Relaxed structures from a DFT study of SiH2Cl2 adsorbed on fluorinated α-Al2O3(0001), with 15.3 bridging F per nm²

They can include metastable forms and reference structures, such as a clean host or a free molecule. Learned potentials proposed many of the starting structures, and made any amorphous part.

A slab (Al42Cl2F42H2O42Si), relaxed in r2SCAN+rVV10 with the first 28 atoms held:
131
Lattice="12.5758 0 0 -6.2879 10.891 0 0 0 27" pbc="T T F"
F 10.91 0.639 5
F 1.387 1.123 5.001
F 3.873 1.349 5.001
F 6.419 2.195 5.001
F 9.472 2.679 5
F -0.618 2.905 5
F 1.928 3.751 5
F 4.981 4.235 5
F 7.466 4.461 5
F -2.563 5.307 5
F 0.489 5.791 5
F 2.975 6.017 5
F 5.521 6.863 5
F -4.002 7.347 5
F -1.516 7.573 5
F 1.03 8.419 5.001
F 4.082 8.903 5
F 6.568 9.129 5
F -3.462 9.975 5
F -0.409 10.459 5
F 2.077 10.684 5
Al 5.391 1.038 5.824
Al 0.899 2.593 5.824
Al 8.984 4.149 5.824
Al 4.492 5.705 5.824
Al 0.001 7.261 5.824
Al -4.49 8.817 5.824
Al 3.594 10.373 5.824
Al 2.696 0.519 6.153
Al 10.78 2.074 6.152
Al 6.289 3.631 6.153
Al 1.798 5.186 6.152
Al -2.694 6.742 6.152
Al 5.39 8.298 6.152
Al 0.899 9.854 6.153
O 4.28 0.076 7.066
O 6.779 0.556 7.066
O 9.605 0.924 7.066
O -0.211 1.632 7.066
O 2.287 2.112 7.066
O 5.114 2.48 7.066
O 7.873 3.188 7.066
O 10.371 3.668 7.065
O 0.622 4.036 7.065
O 3.382 4.744 7.066
O 5.88 5.224 7.066
O 8.706 5.592 7.066
O -1.11 6.3 7.066
O 1.389 6.779 7.066
O 4.215 7.147 7.066
O 6.975 7.856 7.066
O -3.103 8.335 7.066
O -0.276 8.703 7.066
O 2.483 9.412 7.066
O 4.982 9.891 7.066
O -4.768 10.259 7.067
Al 0.001 0 7.883
Al 8.086 1.556 7.882
Al 3.594 3.112 7.882
Al -0.897 4.668 7.88
Al 7.187 6.224 7.881
Al 2.696 7.78 7.881
Al -1.796 9.335 7.882
Al 5.391 1.037 8.427
Al 0.9 2.593 8.425
Al 8.983 4.151 8.425
Al 4.492 5.705 8.426
Al 0.001 7.261 8.426
Al -4.491 8.817 8.426
Al 3.594 10.372 8.426
O 8.363 0.113 9.243
O 11.189 0.483 9.241
O 1.112 0.962 9.243
O 3.871 1.669 9.243
O 6.698 2.038 9.244
O 9.197 2.518 9.241
O -0.621 3.226 9.24
O 2.206 3.594 9.243
O 4.706 4.073 9.243
O 7.463 4.781 9.243
O -2.286 5.151 9.242
O 0.215 5.629 9.242
O 2.972 6.335 9.242
O 5.799 6.706 9.243
O 8.299 7.185 9.243
O -1.519 7.892 9.243
O 1.307 8.261 9.242
O 3.807 8.739 9.241
O 6.565 9.448 9.243
O -3.183 9.817 9.242
O -0.683 10.296 9.243
Al 2.696 0.518 10.163
Al 10.781 2.077 10.155
Al 6.289 3.631 10.164
Al 1.798 5.186 10.164
Al -2.694 6.743 10.164
Al 5.389 8.298 10.164
Al 0.9 9.853 10.164
Al 0.001 -0.001 10.482
Al 8.086 1.555 10.478
Al 3.594 3.111 10.478
Al -0.897 4.67 10.474
Al 7.186 6.225 10.477
Al 2.696 7.778 10.477
Al -1.795 9.336 10.477
F 7.058 0.4 11.313
F 9.605 1.246 11.307
F -0.485 1.475 11.306
F 2.565 1.956 11.312
F 5.109 2.799 11.312
F 7.601 3.023 11.313
F -1.926 3.514 11.309
F 0.616 4.354 11.312
F 3.107 4.579 11.312
F 6.16 5.069 11.313
F 8.701 5.911 11.312
F -1.384 6.136 11.312
F 1.666 6.623 11.312
F 4.21 7.464 11.311
F 6.7 7.693 11.312
F -2.824 8.181 11.312
F -0.281 9.021 11.312
F 2.209 9.246 11.309
F 5.251 9.737 11.305
F -4.769 10.572 11.307
F -2.28 10.804 11.311
H 10.779 2.192 13.84
Cl 2.99 10.661 14.225
Cl 0.041 0.023 14.274
Si 10.857 0.982 14.675
H 10.818 1.282 16.116

A slab (Al42Cl2F42H2O42Si), relaxed in r2SCAN+rVV10 with the first 28 atoms held:
131
Lattice="12.5758 0 0 -6.2879 10.891 0 0 0 27" pbc="T T F"
F 10.91 0.639 5
F 1.387 1.123 5.001
F 3.873 1.349 5.001
F 6.419 2.195 5.001
F 9.472 2.679 5
F -0.618 2.905 5
F 1.928 3.751 5
F 4.981 4.235 5
F 7.466 4.461 5
F -2.563 5.307 5
F 0.489 5.791 5
F 2.975 6.017 5
F 5.521 6.863 5
F -4.002 7.347 5
F -1.516 7.573 5
F 1.03 8.419 5.001
F 4.082 8.903 5
F 6.568 9.129 5
F -3.462 9.975 5
F -0.409 10.459 5
F 2.077 10.684 5
Al 5.391 1.038 5.824
Al 0.899 2.593 5.824
Al 8.984 4.149 5.824
Al 4.492 5.705 5.824
Al 0.001 7.261 5.824
Al -4.49 8.817 5.824
Al 3.594 10.373 5.824
Al 2.696 0.519 6.153
Al 10.78 2.075 6.153
Al 6.289 3.631 6.153
Al 1.797 5.186 6.152
Al -2.694 6.742 6.152
Al 5.391 8.298 6.152
Al 0.899 9.854 6.152
O 4.28 0.076 7.066
O 6.779 0.556 7.066
O 9.605 0.924 7.066
O -0.212 1.632 7.066
O 2.287 2.112 7.065
O 5.114 2.48 7.066
O 7.873 3.188 7.066
O 10.371 3.668 7.066
O 0.622 4.035 7.065
O 3.382 4.744 7.065
O 5.88 5.224 7.066
O 8.707 5.592 7.066
O -1.11 6.3 7.066
O 1.389 6.78 7.065
O 4.216 7.148 7.065
O 6.975 7.856 7.066
O -3.103 8.336 7.065
O -0.276 8.704 7.065
O 2.484 9.412 7.066
O 4.982 9.891 7.066
O -4.768 10.259 7.066
Al 0.001 0 7.881
Al 8.085 1.556 7.881
Al 3.594 3.112 7.88
Al -0.897 4.668 7.882
Al 7.187 6.224 7.881
Al 2.696 7.779 7.88
Al -1.796 9.335 7.88
Al 5.39 1.038 8.425
Al 0.899 2.593 8.425
Al 8.984 4.149 8.426
Al 4.493 5.705 8.425
Al 0.001 7.261 8.425
Al -4.491 8.817 8.425
Al 3.594 10.372 8.425
O 8.362 0.112 9.242
O 11.188 0.482 9.241
O 1.112 0.961 9.242
O 3.871 1.668 9.242
O 6.697 2.038 9.242
O 9.197 2.516 9.24
O -0.621 3.224 9.242
O 2.207 3.593 9.239
O 4.707 4.073 9.24
O 7.464 4.78 9.242
O -2.285 5.15 9.242
O 0.214 5.628 9.239
O 2.972 6.337 9.239
O 5.799 6.706 9.242
O 8.299 7.185 9.241
O -1.52 7.893 9.24
O 1.307 8.263 9.24
O 3.807 8.741 9.242
O 6.565 9.448 9.242
O -3.184 9.818 9.241
O -0.684 10.296 9.242
Al 2.695 0.52 10.163
Al 10.78 2.074 10.162
Al 6.289 3.631 10.162
Al 1.798 5.185 10.157
Al -2.694 6.743 10.16
Al 5.391 8.298 10.163
Al 0.899 9.854 10.161
Al 0.001 0 10.476
Al 8.085 1.556 10.476
Al 3.594 3.113 10.476
Al -0.897 4.666 10.48
Al 7.188 6.223 10.476
Al 2.696 7.779 10.474
Al -1.797 9.336 10.474
F 7.057 0.4 11.31
F 9.599 1.241 11.31
F -0.486 1.469 11.31
F 2.565 1.958 11.31
F 5.109 2.799 11.31
F 7.6 3.024 11.31
F -1.932 3.511 11.306
F 0.623 4.354 11.306
F 3.111 4.585 11.303
F 6.16 5.069 11.311
F 8.704 5.911 11.31
F -1.378 6.143 11.304
F 1.657 6.627 11.301
F 4.209 7.465 11.31
F 6.702 7.692 11.311
F -2.823 8.181 11.311
F -0.283 9.021 11.311
F 2.207 9.245 11.313
F 5.26 9.736 11.311
F -4.772 10.578 11.311
F -2.281 10.804 11.311
H 0.054 7.318 13.579
Cl -0.86 4.685 14.284
Cl 2.314 5.744 14.41
Si 0.358 6.297 14.596
H 0.14 6.776 15.971

A slab (Al42Cl2F42H2O42Si), relaxed in r2SCAN+rVV10 with the first 28 atoms held:
131
Lattice="12.5758 0 0 -6.2879 10.891 0 0 0 27" pbc="T T F"
F 10.91 0.639 5
F 1.387 1.123 5.001
F 3.873 1.349 5.001
F 6.419 2.195 5.001
F 9.472 2.679 5
F -0.618 2.905 5
F 1.928 3.751 5
F 4.981 4.235 5
F 7.466 4.461 5
F -2.563 5.307 5
F 0.489 5.791 5
F 2.975 6.017 5
F 5.521 6.863 5
F -4.002 7.347 5
F -1.516 7.573 5
F 1.03 8.419 5.001
F 4.082 8.903 5
F 6.568 9.129 5
F -3.462 9.975 5
F -0.409 10.459 5
F 2.077 10.684 5
Al 5.391 1.038 5.824
Al 0.899 2.593 5.824
Al 8.984 4.149 5.824
Al 4.492 5.705 5.824
Al 0.001 7.261 5.824
Al -4.49 8.817 5.824
Al 3.594 10.373 5.824
Al 2.696 0.519 6.153
Al 10.78 2.075 6.152
Al 6.289 3.631 6.153
Al 1.797 5.186 6.152
Al -2.694 6.742 6.152
Al 5.39 8.298 6.152
Al 0.899 9.854 6.153
O 4.28 0.076 7.066
O 6.778 0.556 7.066
O 9.605 0.924 7.066
O -0.212 1.632 7.066
O 2.287 2.112 7.066
O 5.113 2.48 7.066
O 7.873 3.188 7.066
O 10.372 3.668 7.066
O 0.622 4.036 7.066
O 3.381 4.744 7.066
O 5.88 5.224 7.066
O 8.707 5.592 7.066
O -1.11 6.3 7.066
O 1.388 6.779 7.066
O 4.215 7.147 7.066
O 6.975 7.856 7.066
O -3.102 8.336 7.066
O -0.276 8.703 7.066
O 2.483 9.411 7.066
O 4.982 9.891 7.065
O -4.767 10.259 7.066
Al 0.001 0 7.879
Al 8.085 1.556 7.882
Al 3.594 3.112 7.881
Al -0.897 4.668 7.881
Al 7.187 6.223 7.881
Al 2.696 7.779 7.882
Al -1.795 9.336 7.881
Al 5.391 1.038 8.426
Al 0.9 2.594 8.426
Al 8.983 4.149 8.426
Al 4.492 5.705 8.426
Al 0.001 7.261 8.426
Al -4.49 8.816 8.426
Al 3.593 10.372 8.425
O 8.361 0.113 9.24
O 11.189 0.482 9.24
O 1.113 0.961 9.242
O 3.87 1.669 9.242
O 6.697 2.04 9.241
O 9.197 2.517 9.243
O -0.62 3.224 9.242
O 2.206 3.594 9.243
O 4.706 4.073 9.242
O 7.464 4.78 9.242
O -2.286 5.149 9.243
O 0.214 5.629 9.242
O 2.971 6.336 9.242
O 5.8 6.706 9.241
O 8.299 7.184 9.242
O -1.52 7.891 9.242
O 1.307 8.262 9.242
O 3.808 8.741 9.242
O 6.565 9.447 9.242
O -3.184 9.817 9.243
O -0.686 10.295 9.24
Al 2.696 0.519 10.164
Al 10.78 2.075 10.159
Al 6.289 3.63 10.164
Al 1.798 5.188 10.164
Al -2.694 6.742 10.164
Al 5.39 8.297 10.162
Al 0.898 9.854 10.161
Al 0.002 -0.001 10.473
Al 8.084 1.555 10.479
Al 3.594 3.112 10.477
Al -0.897 4.668 10.476
Al 7.187 6.224 10.477
Al 2.696 7.781 10.48
Al -1.795 9.335 10.477
F 7.044 0.402 11.299
F 9.603 1.237 11.306
F -0.484 1.468 11.31
F 2.566 1.957 11.312
F 5.109 2.798 11.311
F 7.6 3.024 11.312
F -1.925 3.51 11.312
F 0.617 4.355 11.312
F 3.108 4.58 11.312
F 6.159 5.069 11.311
F 8.701 5.91 11.312
F -1.384 6.135 11.312
F 1.668 6.625 11.313
F 4.213 7.459 11.303
F 6.701 7.693 11.311
F -2.824 8.18 11.312
F -0.281 9.02 11.309
F 2.211 9.255 11.308
F 5.259 9.737 11.311
F -4.774 10.579 11.313
F -2.282 10.803 11.311
H 11.035 0.432 13.682
Cl 8.241 0.65 14.331
Cl 3.739 8.71 14.332
Si 3.8 10.727 14.639
H 10.473 0.078 16.04
